Relaxed structures from a DFT study of these cases:
- tetrakis(dimethylamido)hafnium adsorbed on a full inhibitor layer of benzenethiol (bound by PhSH + OH* → C6H5S* + H2O; 4.2 per nm²) on amorphous HfO2 with 6.7 OH per nm²
- the reaction [C6H5S]* + Hf(NMe2)4 → NMe2* + [C6H5S]Hf(NMe2)3 (Hf(NMe2)4 = tetrakis(dimethylamido)hafnium) at a full inhibitor layer of benzenethiol (bound by PhSH + OH* → C6H5S* + H2O; 4.2 per nm²) on amorphous HfO2 with 6.7 OH per nm²
- the reaction Hf(NMe2)4 → HfC8H24N4(H)* (in which the surface's O-H bond parts, with what it took from the surface in brackets; Hf(NMe2)4 = tetrakis(dimethylamido)hafnium) at a full inhibitor layer of benzenethiol (bound by PhSH + OH* → C6H5S* + H2O; 4.2 per nm²) on amorphous HfO2 with 6.7 OH per nm²
- the reaction O-H* + Hf(NMe2)4 → O-Hf(NMe2)3* + HNMe2 (Hf(NMe2)4 = tetrakis(dimethylamido)hafnium) at a full inhibitor layer of benzenethiol (bound by PhSH + OH* → C6H5S* + H2O; 4.2 per nm²) on amorphous HfO2 with 6.7 OH per nm²
- tetrakis(dimethylamido)hafnium adsorbed on a full inhibitor layer of benzenethiol (bound by PhSH + OH* → C6H5S* + H2O; 4.2 per nm²), less one molecule per cell, on amorphous HfO2 with 6.7 OH per nm²
- the reaction Hf(NMe2)4 → HfC8H24N4(H)* (in which the surface's O-H bond parts, with what it took from the surface in brackets; Hf(NMe2)4 = tetrakis(dimethylamido)hafnium) at a full inhibitor layer of benzenethiol (bound by PhSH + OH* → C6H5S* + H2O; 4.2 per nm²), less one molecule per cell, on amorphous HfO2 with 6.7 OH per nm²
- the reaction [C6H5S]* + Hf(NMe2)4 → NMe2* + [C6H5S]Hf(NMe2)3 (Hf(NMe2)4 = tetrakis(dimethylamido)hafnium) at a full inhibitor layer of benzenethiol (bound by PhSH + OH* → C6H5S* + H2O; 4.2 per nm²), less one molecule per cell, on amorphous HfO2 with 6.7 OH per nm²
- the reaction O-H* + Hf(NMe2)4 → O-Hf(NMe2)3* + HNMe2 (Hf(NMe2)4 = tetrakis(dimethylamido)hafnium) at a full inhibitor layer of benzenethiol (bound by PhSH + OH* → C6H5S* + H2O; 4.2 per nm²), less one molecule per cell, on amorphous HfO2 with 6.7 OH per nm²

They can include metastable forms and reference structures, such as a clean host or a free molecule. Learned potentials proposed many of the starting structures, and made any amorphous part.

A slab (C32H54Hf29N4O59S4), relaxed in r2SCAN+rVV10 with the first 49 atoms held:
182
Lattice="11.0452 0 0 -0.3012 10.8186 0 0 0 35" pbc="T T F"
H 3.936 6.808 6
O 4.147 7.473 6.655
H 0.503 1.544 7.021
H 2.618 3.776 7.005
O 1.034 0.885 7.479
O 1.971 3.436 7.627
H 6.892 8.544 7.691
O 1.544 9.102 7.869
O 9.528 8.735 8.066
Hf 3.057 7.979 8.209
H 4.377 10.627 8.22
O 2.018 6.307 8.3
O 4.565 9.685 8.311
O 6.901 8.257 8.61
Hf -0.088 9.996 8.559
O 10.165 4.413 8.75
Hf 2.333 1.742 8.914
O 4.261 1.958 8.916
Hf 1.026 4.792 8.981
H 6.879 6.044 8.958
O 9.872 0.572 9.287
O 6.962 5.309 9.578
O 7.571 2.533 9.751
Hf 8.725 8.243 9.782
O 1.72 0.124 9.932
Hf 5.617 9.168 10.042
O 1.548 3.061 10.13
Hf 8.717 4.309 10.109
O 3.958 7.954 10.117
Hf 5.618 2.347 10.356
O 9.403 6.454 10.389
O 10.53 9.066 10.431
O 5.564 0.263 10.567
Hf 8.797 1.012 10.78
O 7.66 9.826 10.836
O 0.983 5.385 10.872
O 5.046 4.194 10.951
O 6.887 7.56 10.973
O 9.74 2.813 11.216
Hf 6.206 5.764 11.69
O 1.466 8.172 11.661
Hf 0.733 10.249 11.7
Hf -0.152 6.857 11.828
Hf 0.517 3.438 11.92
O 7.726 4.499 11.956
O 4.279 2.079 12.061
O 6.846 1.814 12.203
Hf 3.387 7.977 12.179
O 5.192 9.052 12.168
O 10.015 0.191 12.231
O 1.035 1.51 12.371
O 4.184 6.137 12.361
O 10.282 5.039 12.597
O 2.812 10.202 12.574
Hf 5.149 0.307 12.681
Hf 4.013 3.939 12.8
O 9.385 8.116 12.806
Hf 7.368 8.699 12.757
O 2.046 4.094 13.173
Hf 7.504 3.162 13.549
O 6.786 6.866 13.454
O 6.693 10.458 13.528
O 5.803 4.308 13.556
O 0.456 9.911 13.721
O 0.367 6.884 13.911
Hf 10.821 1.079 13.997
O 8.883 1.746 14.219
O -0.042 3.168 14.239
O 2.984 8.121 14.232
O 4.448 0.181 14.617
Hf 10.254 5.157 14.585
O 3.834 2.833 14.714
Hf 2.262 10.111 14.712
O 8.276 4.752 14.791
H 5.678 4.957 14.83
Hf 10.146 8.588 14.752
O 7.872 8.715 14.928
O 6.568 1.938 14.991
O 1.584 1.229 15.12
Hf 1.89 3.374 15.149
Hf 7.936 0.199 15.157
O 3.227 5.239 15.285
Hf 7.458 6.643 15.34
O 9.611 10.509 15.317
Hf 1.907 6.844 15.395
O 5.788 5.457 15.722
O 9.477 6.831 15.654
O 0.766 5.093 15.822
O 0.917 8.613 15.86
Hf 4.918 1.766 16.008
Hf 4.229 5.043 17.021
H 7.378 3.163 17.098
S 3.417 10.446 17.06
O 2.51 3.6 17.169
O 2.948 6.819 17.221
O 5.066 3.242 17.348
C 8.292 2.689 17.435
S 6.88 0.263 17.484
H 9.389 4.525 17.48
C 8.328 1.309 17.673
C 9.429 3.454 17.66
H 2.724 2.908 17.803
S 6.398 6.785 17.766
H 2.866 7.432 17.957
H 1.134 8.977 18.046
C 9.515 0.721 18.135
C 10.596 2.869 18.134
H 0.427 3.474 18.307
H 9.243 10.471 18.304
C 10.638 1.499 18.369
H 1.194 5.381 18.355
C 2.634 10.402 18.626
H 0.503 1.029 18.724
H 8.828 7.853 18.901
C 1.568 9.532 18.872
H 9.985 5.954 19.139
C 6.687 7.911 19.087
C 1.053 5.729 19.37
H 4.285 1.021 19.464
H 5.753 3.296 19.501
H 4.596 8.218 19.496
C 7.99 8.25 19.464
C 3.459 0.347 19.67
H 7.953 4.231 19.838
S 3.736 5.155 19.799
C 10.822 6.047 19.821
C 5.611 8.456 19.792
H 7.578 1.864 19.893
H 6.639 5.363 20.21
C 2.142 5.803 20.241
C 1.065 9.411 20.16
H 0.257 8.716 20.342
H 1.876 2.842 20.407
N 6.131 3.317 20.456
C 7.113 4.429 20.509
C 8.209 9.1 20.54
H 6.118 1.207 20.659
C 6.83 2.029 20.669
H 9.224 9.365 20.816
C 5.84 9.294 20.875
C 2.952 0.21 20.953
C 10.61 6.445 21.135
C 1.608 10.145 21.209
C 7.137 9.613 21.261
C 1.468 2.97 21.412
H 0.676 3.729 21.363
H 4.993 9.696 21.418
H 7.49 4.525 21.53
C 1.939 6.284 21.54
H 9.608 6.674 21.482
H 7.33 2.05 21.634
H 5.388 6.639 21.633
H 1.004 2.019 21.704
H 3.371 0.808 21.752
Hf 4.464 3.796 22.045
C 0.659 6.584 21.984
H 7.31 10.262 22.111
H 2.781 6.379 22.216
H 1.222 10.03 22.215
N 2.503 3.362 22.347
C 5.448 6.616 22.72
H 0.518 6.932 23.002
H 6.481 6.862 23.008
H 4.807 7.43 23.092
N 5.039 5.327 23.246
N 5.114 2.357 23.374
H 7.015 3.27 23.503
H 1.176 4.38 23.637
H 3.356 1.263 23.726
H 7.033 1.507 23.722
C 1.932 3.582 23.662
H 4.84 0.29 23.772
C 6.457 2.426 23.918
C 4.405 1.272 24.018
H 1.436 2.675 24.039
H 2.699 3.866 24.386
C 5.065 5.338 24.695
H 6.436 2.556 25.01
H 4.45 1.368 25.114
H 4.801 4.36 25.095
H 6.064 5.602 25.072
H 4.362 6.08 25.102

A slab (C32H54Hf29N4O59S4), relaxed in r2SCAN+rVV10 with the first 49 atoms held:
182
Lattice="11.0452 0 0 -0.3012 10.8186 0 0 0 35" pbc="T T F"
H 3.936 6.808 6
O 4.147 7.473 6.655
H 0.503 1.544 7.021
H 2.618 3.776 7.005
O 1.034 0.885 7.479
O 1.971 3.436 7.627
H 6.892 8.544 7.691
O 1.544 9.102 7.869
O 9.528 8.735 8.066
Hf 3.057 7.979 8.209
H 4.377 10.627 8.22
O 2.018 6.307 8.3
O 4.565 9.685 8.311
O 6.901 8.257 8.61
Hf -0.088 9.996 8.559
O 10.165 4.413 8.75
Hf 2.333 1.742 8.914
O 4.261 1.958 8.916
Hf 1.026 4.792 8.981
H 6.879 6.044 8.958
O 9.872 0.572 9.287
O 6.962 5.309 9.578
O 7.571 2.533 9.751
Hf 8.725 8.243 9.782
O 1.72 0.124 9.932
Hf 5.617 9.168 10.042
O 1.548 3.061 10.13
Hf 8.717 4.309 10.109
O 3.958 7.954 10.117
Hf 5.618 2.347 10.356
O 9.403 6.454 10.389
O 10.53 9.066 10.431
O 5.564 0.263 10.567
Hf 8.797 1.012 10.78
O 7.66 9.826 10.836
O 0.983 5.385 10.872
O 5.046 4.194 10.951
O 6.887 7.56 10.973
O 9.74 2.813 11.216
Hf 6.206 5.764 11.69
O 1.466 8.172 11.661
Hf 0.733 10.249 11.7
Hf -0.152 6.857 11.828
Hf 0.517 3.438 11.92
O 7.726 4.499 11.956
O 4.279 2.079 12.061
O 6.846 1.814 12.203
Hf 3.387 7.977 12.179
O 5.192 9.052 12.168
O 10.015 0.192 12.231
O 1.034 1.511 12.371
O 4.184 6.137 12.361
O 10.281 5.039 12.596
O 2.812 10.203 12.574
Hf 5.146 0.306 12.682
Hf 4.013 3.939 12.8
O 9.385 8.117 12.807
Hf 7.368 8.698 12.758
O 2.045 4.095 13.174
Hf 7.501 3.163 13.548
O 6.787 6.865 13.454
O 6.692 10.457 13.529
O 5.801 4.305 13.555
O 0.455 9.912 13.72
O 0.368 6.883 13.91
Hf 10.82 1.079 13.997
O 8.882 1.747 14.221
O -0.043 3.168 14.24
O 2.986 8.119 14.231
O 4.449 0.176 14.621
Hf 10.253 5.157 14.584
O 3.831 2.83 14.713
Hf 2.259 10.109 14.717
O 8.275 4.754 14.792
H 5.676 4.959 14.835
Hf 10.146 8.59 14.752
O 7.87 8.714 14.93
O 6.564 1.937 14.99
O 1.582 1.228 15.122
Hf 7.934 0.201 15.158
Hf 1.889 3.374 15.15
O 3.228 5.239 15.286
Hf 7.459 6.645 15.342
O 9.609 10.509 15.318
Hf 1.908 6.842 15.392
O 5.786 5.461 15.722
O 9.479 6.832 15.652
O 0.766 5.093 15.821
O 0.921 8.615 15.853
Hf 4.914 1.765 16.008
Hf 4.23 5.044 17.024
H 7.381 3.16 17.081
S 3.406 10.447 17.069
O 2.508 3.601 17.172
O 2.944 6.82 17.222
O 5.066 3.245 17.344
C 8.29 2.687 17.431
S 6.877 0.261 17.483
H 9.387 4.524 17.477
C 8.322 1.309 17.68
C 9.425 3.454 17.664
H 2.712 2.91 17.81
S 6.412 6.756 17.782
H 2.839 7.427 17.96
H 1.107 8.981 18.013
C 9.501 0.725 18.166
C 10.585 2.871 18.157
H 0.415 3.477 18.338
H 9.225 10.476 18.349
C 10.621 1.504 18.408
H 1.197 5.37 18.371
C 2.576 10.43 18.612
H 0.48 1.04 18.785
C 1.508 9.558 18.841
H 8.793 7.824 19.021
C 6.646 7.903 19.095
H 9.995 5.953 19.167
C 1.066 5.739 19.38
H 4.541 8.233 19.391
H 4.182 1.085 19.464
H 5.782 3.372 19.503
C 7.931 8.237 19.533
C 3.356 0.405 19.656
C 5.54 8.466 19.737
H 7.994 4.242 19.849
S 3.749 5.165 19.797
C 10.84 6.066 19.837
H 7.613 1.909 19.917
C 0.952 9.472 20.109
C 2.165 5.834 20.237
H 6.723 5.394 20.301
H 0.136 8.781 20.276
H 6.079 1.24 20.503
H 1.822 2.943 20.481
N 6.155 3.357 20.461
C 7.174 4.434 20.547
C 6.806 2.038 20.638
C 8.102 9.099 20.609
C 5.72 9.317 20.819
C 2.802 0.295 20.922
H 9.103 9.359 20.935
C 10.643 6.493 21.145
C 1.452 10.232 21.16
C 6.998 9.628 21.267
H 4.849 9.731 21.314
C 1.458 3.074 21.501
H 0.676 3.845 21.49
C 1.977 6.347 21.525
H 9.644 6.724 21.5
H 7.216 1.972 21.642
H 7.574 4.468 21.562
H 5.409 6.688 21.629
H 3.188 0.912 21.723
H 0.989 2.129 21.81
C 0.701 6.655 21.978
Hf 4.499 3.851 22.06
H 7.133 10.285 22.12
H 2.827 6.459 22.188
H 1.026 10.145 22.153
N 2.536 3.441 22.396
C 5.496 6.666 22.715
H 6.536 6.917 22.976
H 0.572 7.027 22.989
H 4.861 7.478 23.105
N 5.106 5.377 23.253
N 5.157 2.412 23.385
H 7.052 3.333 23.535
H 4.887 0.328 23.691
H 3.403 1.304 23.698
H 7.08 1.566 23.722
C 2.02 3.67 23.732
H 1.286 4.49 23.738
C 6.498 2.478 23.933
C 4.453 1.298 23.984
H 1.513 2.774 24.123
H 2.822 3.927 24.428
C 5.162 5.391 24.7
H 6.474 2.587 25.029
H 4.503 1.348 25.084
H 4.925 4.408 25.107
H 6.165 5.675 25.054
H 4.453 6.12 25.121

A slab (C24H30Hf28O59S4), relaxed in r2SCAN+rVV10 with the first 49 atoms held:
145
Lattice="11.0452 0 0 -0.3012 10.8186 0 0 0 30" pbc="T T F"
H 3.936 6.808 6
O 4.147 7.473 6.655
H 0.503 1.544 7.021
H 2.618 3.776 7.005
O 1.034 0.885 7.479
O 1.971 3.436 7.627
H 6.892 8.544 7.691
O 1.544 9.102 7.87
O 9.528 8.735 8.066
Hf 3.057 7.979 8.209
H 4.377 10.627 8.22
O 2.018 6.307 8.3
O 4.565 9.685 8.312
O 6.901 8.257 8.61
Hf -0.088 9.996 8.559
O 10.165 4.413 8.75
Hf 2.333 1.742 8.914
O 4.261 1.958 8.916
Hf 1.026 4.792 8.981
H 6.879 6.044 8.958
O 9.872 0.572 9.287
O 6.962 5.309 9.578
O 7.571 2.533 9.751
Hf 8.725 8.243 9.782
O 1.72 0.124 9.932
Hf 5.617 9.168 10.042
O 1.548 3.061 10.13
Hf 8.717 4.309 10.109
O 3.958 7.954 10.117
Hf 5.618 2.347 10.356
O 9.403 6.454 10.389
O 10.53 9.066 10.431
O 5.564 0.263 10.567
Hf 8.797 1.012 10.78
O 7.66 9.826 10.836
O 0.983 5.385 10.872
O 5.046 4.194 10.951
O 6.887 7.56 10.973
O 9.74 2.813 11.216
Hf 6.206 5.764 11.69
O 1.466 8.172 11.661
Hf 0.733 10.249 11.7
Hf -0.152 6.857 11.828
Hf 0.517 3.438 11.92
O 7.726 4.499 11.956
O 4.279 2.079 12.061
O 6.846 1.814 12.203
Hf 3.387 7.977 12.179
O 5.192 9.052 12.168
O 10.004 0.189 12.236
O 1.026 1.505 12.362
O 4.177 6.143 12.352
O 10.284 5.042 12.607
O 2.812 10.205 12.595
Hf 5.141 0.309 12.689
Hf 4.006 3.948 12.766
O 9.394 8.12 12.819
Hf 7.371 8.702 12.762
O 2.04 4.108 13.163
O 6.811 6.871 13.449
O 5.79 4.348 13.525
Hf 7.465 3.163 13.564
O 6.672 10.451 13.553
O 0.445 9.904 13.723
O 0.382 6.865 13.924
Hf 10.795 1.072 13.991
O 8.854 1.759 14.231
O -0.038 3.155 14.221
O 2.981 8.108 14.234
O 3.85 2.848 14.597
Hf 10.261 5.143 14.599
O 4.434 0.192 14.652
Hf 2.236 10.11 14.748
O 8.281 4.744 14.808
H 5.646 5.044 14.759
Hf 10.143 8.6 14.769
O 7.874 8.714 14.945
O 6.486 1.949 14.986
O 1.587 1.212 15.084
Hf 1.902 3.359 15.106
Hf 7.902 0.224 15.183
O 3.199 5.225 15.317
O 9.59 10.523 15.321
Hf 7.479 6.665 15.355
Hf 1.907 6.853 15.391
O 5.76 5.558 15.642
O 9.507 6.827 15.654
O 0.788 5.025 15.85
O 0.928 8.623 15.864
Hf 4.774 1.776 15.988
H 7.769 3.074 16.713
O 3.012 3.119 16.934
Hf 4.271 5.146 17.01
S 3.39 10.457 17.131
O 3.061 6.904 17.162
C 8.52 2.585 17.318
O 5.418 3.353 17.313
H 9.762 4.332 17.355
S 6.854 0.297 17.496
C 9.682 3.284 17.626
H 6.326 3.446 17.622
C 8.361 1.256 17.732
S 6.489 6.604 17.825
H 2.763 2.97 17.858
H 3.036 7.536 17.887
H 1.134 5.374 18.161
C 10.712 2.666 18.319
C 9.422 0.634 18.404
H 1.353 8.816 18.358
H 0.55 3.226 18.601
C 10.581 1.332 18.692
H 9.014 10.419 18.705
C 2.563 10.569 18.683
H 10.031 6.118 19.052
H 8.751 7.874 19.111
C 1.654 9.579 19.068
H 0.334 0.841 19.23
C 1.063 5.639 19.209
C 6.606 7.747 19.165
H 3.921 1.53 19.302
S 3.709 4.796 19.514
H 4.481 7.802 19.489
C 3.193 0.773 19.577
C 7.846 8.208 19.605
C -0.159 6.059 19.717
C 5.444 8.182 19.804
C 2.179 5.503 20.044
C 1.099 9.608 20.341
H 0.411 8.823 20.633
C 7.917 9.097 20.669
C 2.61 0.808 20.838
C 5.523 9.081 20.858
H 8.886 9.451 21.005
C 10.745 6.36 21.067
C 1.419 10.631 21.228
H 4.609 9.419 21.333
C 6.758 9.544 21.295
C 2.038 5.843 21.397
H 2.864 1.617 21.514
H 9.783 6.664 21.462
C 0.812 6.259 21.899
H 2.896 5.753 22.053
H 6.823 10.246 22.117
H 0.971 10.655 22.215
H 0.724 6.501 22.952

A slab (C32H54Hf29N4O59S4), relaxed in r2SCAN+rVV10 with the first 49 atoms held:
182
Lattice="11.0452 0 0 -0.3012 10.8186 0 0 0 35" pbc="T T F"
H 3.936 6.808 6
O 4.147 7.473 6.655
H 0.503 1.544 7.021
H 2.618 3.776 7.005
O 1.034 0.885 7.479
O 1.971 3.436 7.627
H 6.892 8.544 7.691
O 1.544 9.102 7.87
O 9.528 8.735 8.066
Hf 3.057 7.979 8.209
H 4.377 10.627 8.22
O 2.018 6.307 8.3
O 4.565 9.685 8.311
O 6.901 8.257 8.61
Hf -0.088 9.996 8.559
O 10.165 4.413 8.75
Hf 2.333 1.742 8.914
O 4.261 1.958 8.916
Hf 1.026 4.792 8.981
H 6.879 6.044 8.958
O 9.872 0.572 9.287
O 6.962 5.309 9.578
O 7.571 2.533 9.751
Hf 8.725 8.243 9.782
O 1.72 0.124 9.932
Hf 5.617 9.168 10.042
O 1.548 3.061 10.13
Hf 8.717 4.309 10.109
O 3.958 7.954 10.117
Hf 5.618 2.347 10.356
O 9.403 6.454 10.389
O 10.53 9.066 10.431
O 5.564 0.263 10.567
Hf 8.797 1.012 10.78
O 7.66 9.826 10.836
O 0.983 5.385 10.872
O 5.046 4.194 10.951
O 6.887 7.56 10.973
O 9.74 2.813 11.216
Hf 6.206 5.764 11.69
O 1.466 8.172 11.661
Hf 0.733 10.249 11.7
Hf -0.152 6.857 11.828
Hf 0.517 3.438 11.92
O 7.726 4.499 11.956
O 4.279 2.079 12.061
O 6.846 1.814 12.203
Hf 3.387 7.977 12.179
O 5.192 9.052 12.168
O 9.995 0.192 12.247
O 1.026 1.506 12.361
O 4.175 6.143 12.355
O 10.284 5.039 12.604
O 2.811 10.205 12.598
Hf 5.136 0.306 12.693
Hf 4.005 3.948 12.764
O 9.402 8.123 12.815
Hf 7.377 8.701 12.75
O 2.036 4.119 13.165
O 6.816 6.875 13.432
O 5.777 4.352 13.549
O 6.67 10.444 13.535
Hf 7.437 3.167 13.577
O 0.444 9.912 13.722
O 0.388 6.859 13.923
Hf 10.801 1.078 13.989
O -0.039 3.156 14.229
O 2.972 8.098 14.243
O 8.856 1.768 14.26
O 3.826 2.816 14.566
Hf 10.257 5.152 14.597
O 4.447 0.142 14.671
O 8.28 4.736 14.825
H 5.579 5.157 14.804
Hf 10.15 8.613 14.766
Hf 2.232 10.097 14.761
O 7.888 8.733 14.931
O 6.482 1.902 14.972
O 1.578 1.212 15.09
Hf 1.904 3.377 15.109
Hf 7.908 0.218 15.157
Hf 7.494 6.674 15.338
O 3.148 5.18 15.371
Hf 1.902 6.841 15.411
O 9.603 10.544 15.351
O 5.708 5.698 15.65
O 9.52 6.84 15.642
O 0.744 5.008 15.888
O 0.925 8.632 15.861
Hf 4.738 1.764 15.966
H 8.774 2.51 16.523
O 3.05 3.064 16.946
H 6.49 3.524 17.04
O 5.535 3.391 17.083
Hf 4.276 5.139 17.075
O 3.053 6.946 17.155
S 3.228 10.548 17.228
H 0.743 0.688 17.353
S 6.945 0.314 17.528
C 8.592 2.611 17.588
H 9.783 4.396 17.712
H 3.169 7.697 17.746
H 2.684 2.748 17.784
S 6.61 6.743 17.763
H 9.173 8.011 18.049
C 7.784 1.694 18.275
C 9.161 3.692 18.258
C 1.166 0.703 18.352
C 2.477 0.263 18.555
H 1.804 4.866 18.768
C 8.546 8.326 18.877
C 7.251 7.813 19
N 3.89 4.87 19.077
H 10.435 1.468 19.272
C 0.408 1.138 19.435
C 2.55 4.546 19.506
C 7.576 1.882 19.646
C 8.947 3.871 19.619
H 2.413 3.459 19.675
H 10.022 9.638 19.694
C 3.008 0.245 19.85
H 5.868 4.798 19.769
C 9.019 9.243 19.801
H 0.027 6.552 19.931
H 3.716 10.698 20.009
C 4.861 4.513 20.08
H 9.388 4.714 20.137
C 6.454 8.197 20.079
H 6.954 1.177 20.182
H 5.448 7.805 20.181
C 8.157 2.955 20.307
H 4.871 3.426 20.273
H 2.344 7.319 20.31
H 2.296 5.033 20.456
C 0.94 1.127 20.719
C 2.239 0.675 20.924
C 0.291 7.014 20.875
C 8.222 9.641 20.869
H 4.639 5.01 21.039
C 6.946 9.107 21.009
C 1.59 7.456 21.077
H 7.975 3.084 21.368
H 0.338 1.463 21.557
H 8.6 10.359 21.588
H 9.354 6.85 21.692
H 6.312 9.404 21.837
H 2.659 0.637 21.923
C 10.373 7.176 21.866
H 1.609 4.167 22.348
C 1.95 8.072 22.281
H 6.107 6.092 22.416
H 3.833 3.147 22.476
S 3.628 8.612 22.53
H 7.429 7.022 23.113
C 10.716 7.803 23.057
C 1.795 4.608 23.337
C 6.703 6.226 23.328
C 0.97 8.257 23.266
H 1.215 5.533 23.399
C 3.971 3.624 23.457
H 7.259 5.293 23.504
H 5.037 3.816 23.594
N 3.209 4.853 23.557
H 9.966 7.952 23.827
H 1.394 3.909 24.087
Hf 3.888 6.689 24.085
H 3.657 2.898 24.221
H 1.234 8.762 24.188
N 5.859 6.569 24.459
H 7.361 7.583 25.541
C 6.621 6.78 25.668
N 3.012 7.171 25.833
H 4.116 8.963 25.799
H 7.171 5.873 25.958
H 1.74 5.535 26.123
C 3.329 8.475 26.383
H 2.456 9.145 26.374
H 5.96 7.048 26.493
H 1.016 7.106 26.52
C 1.946 6.516 26.554
H 3.679 8.401 27.422
H 2.203 6.376 27.613

A slab (C20H31Hf28NO59S3), relaxed in r2SCAN+rVV10 with the first 49 atoms held:
142
Lattice="11.0452 0 0 -0.3012 10.8186 0 0 0 35" pbc="T T F"
H 3.936 6.808 6
O 4.147 7.473 6.655
H 0.503 1.544 7.021
H 2.618 3.776 7.005
O 1.034 0.885 7.479
O 1.971 3.436 7.627
H 6.892 8.544 7.691
O 1.544 9.102 7.869
O 9.528 8.735 8.066
Hf 3.057 7.979 8.209
H 4.377 10.627 8.22
O 2.018 6.307 8.3
O 4.565 9.685 8.311
O 6.901 8.257 8.61
Hf -0.088 9.996 8.559
O 10.165 4.413 8.75
Hf 2.333 1.742 8.914
O 4.261 1.958 8.916
Hf 1.026 4.792 8.981
H 6.879 6.044 8.958
O 9.872 0.572 9.287
O 6.962 5.309 9.578
O 7.571 2.533 9.751
Hf 8.725 8.243 9.782
O 1.72 0.124 9.932
Hf 5.617 9.168 10.042
O 1.548 3.061 10.13
Hf 8.717 4.309 10.109
O 3.958 7.954 10.117
Hf 5.618 2.347 10.356
O 9.403 6.454 10.389
O 10.53 9.066 10.431
O 5.564 0.263 10.567
Hf 8.797 1.012 10.78
O 7.66 9.826 10.836
O 0.983 5.385 10.872
O 5.046 4.194 10.951
O 6.887 7.56 10.973
O 9.74 2.813 11.216
Hf 6.206 5.764 11.69
O 1.466 8.172 11.661
Hf 0.733 10.249 11.7
Hf -0.152 6.857 11.828
Hf 0.517 3.438 11.92
O 7.726 4.499 11.956
O 4.279 2.079 12.061
O 6.846 1.814 12.203
Hf 3.387 7.977 12.179
O 5.192 9.052 12.168
O 9.989 0.188 12.252
O 1.021 1.501 12.359
O 4.173 6.139 12.352
O 10.28 5.035 12.598
O 2.81 10.207 12.595
Hf 5.14 0.304 12.684
Hf 4.018 3.953 12.779
O 9.405 8.116 12.802
Hf 7.373 8.693 12.754
O 2.042 4.093 13.154
O 6.794 6.878 13.449
O 6.67 10.442 13.532
Hf 7.431 3.171 13.584
O 5.779 4.363 13.59
O 0.447 9.91 13.719
O 0.399 6.851 13.907
Hf 10.798 1.075 13.989
O -0.041 3.151 14.218
O 2.98 8.103 14.236
O 8.854 1.767 14.265
O 3.828 2.8 14.583
Hf 10.258 5.141 14.587
O 4.456 0.119 14.664
Hf 10.153 8.614 14.747
O 8.286 4.725 14.839
Hf 2.233 10.094 14.755
H 5.564 5.24 14.908
O 7.914 8.736 14.906
O 6.485 1.888 14.99
O 1.584 1.208 15.086
Hf 1.889 3.364 15.094
Hf 7.918 0.2 15.152
O 3.151 5.174 15.291
O 9.615 10.54 15.35
Hf 7.52 6.679 15.365
Hf 1.908 6.836 15.384
O 9.537 6.834 15.607
O 5.716 5.724 15.779
O 0.931 8.624 15.849
Hf 4.741 1.727 15.949
O 0.75 5.004 15.876
H 8.684 2.488 16.553
O 2.998 3.131 16.96
Hf 4.206 5.031 17.039
O 5.499 3.336 17.136
H 6.457 3.465 17.136
O 3.087 6.907 17.102
S 3.18 10.587 17.248
S 6.951 0.207 17.515
H 0.267 10.451 17.501
C 8.495 2.566 17.619
H 2.683 2.804 17.818
H 9.605 4.397 17.766
S 6.921 7.032 17.808
H 3.188 7.596 17.765
H 9.869 6.966 17.883
C 0.959 0.255 18.296
C 7.726 1.607 18.291
C 9.02 3.658 18.304
C 2.334 0.471 18.396
C 9.504 7.53 18.732
C 8.128 7.729 18.893
H 1.876 5.629 19.04
N 3.913 5.098 19.066
H 10.085 0.634 19.157
C 0.103 0.824 19.23
C 2.839 1.263 19.437
H 3.91 1.42 19.52
H 5.882 4.492 19.492
H 0.42 7.913 19.499
C 7.521 1.76 19.666
C 8.801 3.81 19.667
C 2.711 5.535 19.739
C 10.401 8.059 19.652
C 4.975 4.81 20.007
C 7.677 8.463 19.996
H 6.613 8.628 20.117
H 6.935 1.018 20.196
H 9.197 4.673 20.188
H 2.843 6.51 20.239
C 0.6 1.619 20.258
C 8.057 2.848 20.343
C 1.969 1.836 20.358
H 2.406 4.819 20.516
H 5.237 5.696 20.605
H 4.686 4.009 20.707
C 9.947 8.777 20.753
C 8.581 8.975 20.918
H 10.966 2.062 20.975
H 2.37 2.447 21.159
H 7.875 2.952 21.406
H 10.652 9.192 21.463
H 8.213 9.536 21.769
